Relaxed structures: InAs0.625Sb0.375/InAs0.9375Sb0.0625 on GaSb(001)

Each layer is strained to the substrate's lattice, and an alloy is one quasirandom cell.

A superlattice of the two layers (As40In48Sb8), relaxed in r2SCAN:
96
Lattice="8.6394 0 0 0 8.6394 0 0 0 37.5734" pbc="T T T"
In 0 0.009 0.825
In 4.32 8.636 0.842
In 0 4.307 0.865
In 4.32 4.321 0.878
As 2.149 0.013 2.355
As 6.49 0.013 2.355
As 2.15 4.305 2.41
As 6.489 4.305 2.41
In 2.158 2.132 3.943
In 6.482 2.132 3.943
In 2.091 6.504 3.881
In 6.548 6.504 3.881
As 0 2.119 5.478
As 4.32 2.092 5.482
As 0 6.537 5.482
Sb 4.32 6.517 5.548
In 0 4.328 6.919
In 4.32 4.184 7.049
In 0 0.014 7.11
In 4.32 0.108 7.238
As 2.12 0.055 8.723
As 6.519 0.055 8.723
Sb 2.117 4.286 8.72
Sb 6.522 4.286 8.72
In 2.163 6.584 10.295
In 6.476 6.584 10.295
In 2.055 2.077 10.424
In 6.585 2.077 10.424
Sb 0 6.509 12.04
As 0 2.116 12.061
Sb 4.32 2.125 12.058
Sb 4.32 6.519 12.055
In 0 0.088 13.726
In 0 4.217 13.651
In 4.32 0.004 13.848
In 4.32 4.318 13.772
As 2.118 0.038 15.308
As 6.521 0.037 15.308
As 2.119 4.279 15.253
As 6.521 4.28 15.253
In 2.044 6.465 16.75
In 6.595 6.465 16.75
In 2.154 2.172 16.874
In 6.486 2.172 16.874
Sb 4.32 6.471 18.349
As 0 2.168 18.414
As 4.32 2.168 18.404
As 0 6.47 18.405
In 0 0.001 19.936
In 4.32 0.071 19.998
In 4.32 4.247 20.014
In 0 4.317 19.952
As 2.146 0.008 21.499
As 6.493 0.008 21.498
As 2.146 4.309 21.51
As 6.493 4.309 21.51
In 2.153 2.156 23.038
In 6.487 2.156 23.038
In 2.162 6.481 23.028
In 6.478 6.481 23.028
As 0 2.157 24.551
As 4.32 2.157 24.563
As 0 6.479 24.562
As 4.32 6.479 24.566
In 0 0.015 26.076
In 0 4.302 26.075
In 4.32 4.317 26.101
In 4.32 8.639 26.102
As 2.144 0.019 27.617
As 6.495 0.019 27.617
As 2.144 4.298 27.617
As 6.495 4.298 27.617
In 2.071 6.479 29.104
In 6.568 6.479 29.104
In 2.157 2.158 29.19
In 6.483 2.158 29.19
As 0 2.157 30.729
As 4.32 2.157 30.731
As 0 6.48 30.73
Sb 4.32 6.48 30.727
In 0 0.003 32.273
In 0 4.314 32.266
In 4.32 0.085 32.358
In 4.32 4.233 32.35
As 2.14 0.013 33.847
As 6.5 0.013 33.847
As 2.14 4.305 33.836
As 6.5 4.305 33.836
In 2.15 2.165 35.381
In 6.49 2.165 35.381
In 2.159 6.473 35.361
In 6.481 6.473 35.361
As 0 2.169 36.902
As 4.32 2.169 36.902
As 0 6.467 36.899
As 4.32 6.468 36.896
